Relaxed surfaces of MnPdGe (Ima2)

Miller indices refer to the conventional cell with roughly a = 7.2 Å, b = 11.5 Å, c = 6.6 Å. A slab's termination, or an adsorbate's site, needn't be the most stable one. Unless it was free, the lattice is the bulk crystal's, which may come from another functional.

A (101) slab (18 Ge, 18 Mn and 18 Pd atoms, net moment 68.9 μB), relaxed in r2SCAN with the first 18 atoms held:
54
Lattice="7.5366 0 0 -1.067 7.4607 0 0 0 27.8381" pbc="T T F"
Ge 3.558 4.669 12.059
Pd 5.482 6.321 12.102
Pd 3.788 2.182 12.445
Mn 0.902 0.927 12.463
Pd 1.348 3.741 12.83
Mn 6.126 3.671 13.072
Mn 2.6 6.864 13.183
Ge 5.833 0.964 13.268
Ge 0.092 5.869 13.319
Ge 2.361 2.157 14.519
Pd 3.724 4.295 14.562
Pd -0.134 2.033 14.904
Mn 5.503 6.458 14.923
Pd 0.689 7.298 15.29
Mn 1.01 4.558 15.532
Mn 4.67 1.519 15.643
Ge 5.908 3.885 15.728
Ge 2.972 6.356 15.779
Ge 0.611 0.932 6.926
Pd 2.255 2.65 7.5
Mn 4.447 4.959 7.737
Pd -0.337 6.067 7.772
Pd 5.968 0.349 7.982
Ge 4.692 2.463 8.046
Mn 3.15 0.198 8.132
Ge 1.831 5.013 8.068
Mn -0.345 3.28 8.275
Pd 0.818 0.968 9.606
Ge 5.79 6.276 9.674
Mn 2.54 3.138 10.037
Pd 3.277 6.033 9.99
Pd 5.231 3.835 10.32
Mn 5.562 1.16 10.553
Mn 0.613 5.553 10.652
Ge 2.95 0.493 10.811
Ge -0.009 2.953 10.881
Ge 0.095 0.526 17.018
Pd 1.974 2.252 16.984
Mn 3.91 4.392 17.429
Pd 6.662 5.513 17.483
Pd 4.322 7.157 17.737
Mn 6.704 2.705 17.952
Mn 1.511 7.059 17.985
Ge 1.281 4.345 18.121
Ge 4.101 1.824 18.185
Pd 0.249 0.296 19.554
Pd 2.772 5.428 19.771
Mn 2.075 2.432 19.856
Pd 4.878 3.446 19.869
Ge 5.173 5.858 19.877
Mn 0.019 4.942 20.254
Mn 4.902 0.669 20.356
Ge 7.018 2.42 20.626
Ge 1.376 7.296 20.675

A (231) slab (30 Ge, 30 Mn and 30 Pd atoms, net moment 115.7 μB), relaxed in r2SCAN with the first 28 atoms held:
90
Lattice="7.5366 0 0 -2.3959 15.0137 0 0 0 25.5547" pbc="T T F"
Pd 5.781 1.486 10.627
Ge 5.735 10.707 10.604
Pd 4.308 8.673 11.01
Ge -0.044 3.289 11.081
Ge 3.423 4.749 12.029
Ge 0.542 7.256 12.055
Ge 2.188 12.213 12.08
Ge -0.693 14.72 12.106
Mn 2.867 2.143 12.215
Mn 4.239 13.922 12.218
Mn 5.548 6.433 12.313
Mn 1.97 9.564 12.359
Pd -0.789 9.339 12.472
Pd 5.57 3.636 12.698
Pd 4.372 11.143 12.698
Mn -0.451 12.144 12.778
Pd 0.134 1.511 12.856
Ge 5.176 1.155 13.049
Mn 0.915 4.798 13.033
Pd 2.826 6.949 13.072
Ge 4.538 8.751 13.526
Pd 1.352 14.135 13.455
Ge 1.629 2.661 14.524
Ge 0.468 10.211 14.473
Ge 5.124 12.718 14.499
Ge 6.285 5.169 14.551
Mn 3.68 4.371 14.663
Mn -0.088 7.605 14.659
Ge -0.684 8.632 7.126
Ge 5.08 3.736 7.211
Ge 3.817 11.28 7.187
Ge 0.542 1.155 7.255
Mn 2.618 2.863 7.523
Mn 6.38 6.097 7.547
Mn 5.251 13.598 7.519
Mn 1.414 10.388 7.572
Mn 5.431 1.133 7.889
Ge 1.229 5.119 7.907
Pd 1.418 7.571 8.011
Mn 4.247 8.654 8.04
Ge 0.144 12.629 8.027
Pd 2.486 13.26 7.964
Pd 2.634 0.056 8.078
Pd 3.628 5.602 8.056
Pd -1.477 10.772 8.157
Pd -0.309 3.213 8.496
Ge 3.966 14.274 9.649
Ge 3.495 1.742 9.687
Ge 5.132 6.729 9.693
Ge 2.219 9.226 9.707
Mn -0.413 8.488 9.812
Mn 4.946 4.074 9.919
Mn 3.475 11.588 9.865
Mn 0.921 1.013 9.951
Pd 2.14 3.869 10.065
Pd -0.146 5.675 10.217
Pd -1.325 13.215 10.173
Mn 2.505 6.644 10.335
Pd 0.676 11.138 10.342
Mn 1.399 14.155 10.459
Mn 2.605 11.862 14.839
Mn 1.427 0.017 14.86
Pd 3.876 14.874 14.976
Pd 3.863 1.672 15.179
Pd 2.609 9.105 15.232
Mn 6.51 2.581 15.255
Pd 4.828 7.057 15.335
Ge 2.316 6.591 15.45
Mn 5.454 10.198 15.399
Pd -0.187 12.364 15.539
Pd 0.805 4.606 15.815
Ge 1.612 14.213 15.879
Mn 0.694 9.975 17.094
Mn 4.757 13.003 17.075
Mn 2.056 2.437 17.191
Ge -0.021 0.617 17.274
Ge 4.555 3.209 17.287
Pd 3.21 5.277 17.313
Mn 6.025 5.494 17.254
Ge -1.289 8.132 17.291
Ge 3.319 10.592 17.261
Pd 0.954 7.115 17.371
Pd -0.186 14.621 17.453
Mn 5.025 0.75 17.631
Mn 3.639 8.022 17.603
Pd 1.945 12.558 17.563
Pd 6.987 2.994 17.809
Pd 5.659 10.444 17.964
Ge -0.384 12.3 18.303
Ge 1.013 4.837 18.424

A (110) slab (12 Ge, 12 Mn and 12 Pd atoms, net moment 46.4 μB), relaxed in r2SCAN with the first 14 atoms held:
36
Lattice="6.6742 0 0 3.3371 6.7576 0 0 0 26.3765" pbc="T T F"
Pd 1.831 0.599 10.738
Ge 6.059 0.323 11.207
Mn 6.601 2.878 11.779
Ge 2.715 2.628 11.939
Ge 6.059 5.516 12.208
Pd 8.505 4.973 12.261
Mn 4.24 0.805 13.104
Pd 4.443 3.92 13.273
Mn 0.903 0.276 13.442
Ge 6.059 2.324 14.338
Pd 1.831 2.866 14.285
Ge 2.715 5.212 14.607
Mn 6.601 4.962 14.766
Ge 2.722 0.759 15.338
Pd 4.458 0.247 7.553
Mn 4.152 3.097 7.73
Ge 2.713 5.171 7.948
Ge 2.426 1.308 8.254
Pd 5.132 5.69 8.298
Mn 6.589 1.015 8.729
Ge 6.173 3.573 9.121
Pd 1.917 3.335 9.634
Mn 7.435 5.841 9.867
Pd 4.413 1.953 10.247
Mn 4.076 4.786 10.533
Pd 5.19 0.461 15.778
Mn 4.091 3.076 15.976
Pd 4.438 5.873 16.301
Mn 7.448 1.967 16.728
Pd 8.563 4.512 16.897
Ge 6.172 4.252 17.515
Mn 3.284 0.032 17.791
Pd 5.109 2.07 18.172
Ge 9.471 6.638 18.192
Ge 2.645 2.486 18.409
Mn 4.01 4.546 18.721

A (211) slab (24 Ge, 24 Mn and 24 Pd atoms, net moment 93.2 μB), relaxed in r2SCAN with the first 28 atoms held:
72
Lattice="7.5366 0 0 1.8882 11.93 0 0 0 26.5732" pbc="T T F"
Ge 1.252 5.814 10.974
Ge 5.928 11.761 11.039
Ge 7.581 1.893 11.422
Mn 6.622 4.357 11.54
Ge 5.316 7.416 11.622
Mn 3.965 10.021 11.555
Pd 2.821 7.462 12.024
Ge 8.863 9.489 12.011
Ge 4.114 3.506 12.075
Pd 5.37 1.366 12.507
Mn 2.612 1.402 12.756
Pd 2.162 11.717 12.798
Mn 7.625 7.298 12.909
Mn 1.988 4.704 13.293
Pd 4.711 5.621 13.281
Mn 6.812 10.581 13.332
Pd 7.747 2.585 13.856
Pd 4.922 8.55 13.856
Ge 6.995 4.964 14.115
Ge 4.207 10.947 14.051
Ge 2.999 7.026 14.498
Mn 5.032 3.224 14.631
Mn 2.04 9.49 14.617
Ge 6.383 0.619 14.698
Pd 3.888 0.665 15.1
Ge 2.393 2.692 15.087
Ge 7.069 8.639 15.151
Pd 8.325 6.499 15.583
Mn 0.56 0.27 7.549
Mn 5.182 6.347 7.555
Ge 5.578 0.688 7.875
Ge 2.747 6.563 7.942
Ge 6.525 8.414 8.104
Pd 8.138 10.212 8.12
Ge 2.099 2.165 8.173
Pd 3.459 4.161 8.174
Mn 0.883 4.849 8.536
Mn 5.514 11.011 8.588
Ge 5.865 4.278 8.803
Ge 3.038 10.186 8.815
Pd 7.189 2.26 9.069
Pd 4.271 8.144 9.437
Mn 1.492 8.092 9.594
Mn 4.436 2.1 9.762
Pd 6.684 6.526 9.818
Pd 1.768 0.506 10.176
Mn 8.483 11.565 10.292
Mn 3.917 5.483 10.364
Pd 1.997 3.393 10.657
Pd 6.706 9.368 10.664
Mn 5.54 6.524 15.837
Mn 1.13 0.523 15.891
Pd 3.23 4.933 15.891
Pd 7.701 10.783 16.301
Mn 5.017 9.864 16.392
Mn 7.969 3.814 16.465
Pd 6.133 1.718 16.899
Pd 3.259 7.709 16.881
Ge 5.333 4.018 17.186
Ge 2.472 9.995 17.266
Mn 3.217 2.483 17.48
Mn 7.913 8.364 17.633
Ge 1.687 6.149 18.006
Ge 4.457 0.386 18.122
Pd 6.804 5.827 18.055
Pd 3.997 11.708 18.212
Ge 0.67 1.782 18.354
Ge 5.298 7.798 18.433
Mn 4.055 5.574 18.628
Pd 6.305 9.998 18.739
Mn 8.726 11.569 18.742
Pd 1.646 3.943 18.874
